Relaxed point defects in GdK5O4 (Pmmn)

Each is one defect in a periodic cell, named by the atoms that it adds and removes. Nearby atoms may have rearranged, and its site needn't be the most stable one. Unless it was free, the lattice is the bulk crystal's, which may come from another functional.

One interstitial O atom (Gd2K10O9, net moment 14 μB), relaxed in r2SCAN with the lattice free:
21
Lattice="0.0258 0.0105 -6.3422 -0.2498 -8.3873 -6.3287 -8.4648 -0.2778 -6.3055" pbc="T T T"
O -8.053 -7.117 -15.483
K -8.065 -4.797 -14.272
K -5.01 -8.319 -14.235
O -6.41 -4.687 -12.058
O -6.509 -8.382 -11.971
K -3.713 -4.407 -11.114
Gd -6.515 -6.53 -10.872
K -6.339 -2.345 -10.654
O -0.269 -5.931 -10.149
O -4.667 -6.469 -9.717
O -4.04 -2.262 -9.333
K -2.213 -6.498 -8.274
Gd -2.188 -2.251 -8.174
K -4.83 -4.441 -7.873
K -7.881 -0.697 -7.599
O -2.231 -4.119 -7.056
O -2.068 -0.458 -6.926
K -0.563 -3.772 -5.047
K -3.702 -0.404 -4.828
K -0.508 -0.012 -4.679
O -0.357 -2.186 -3.013
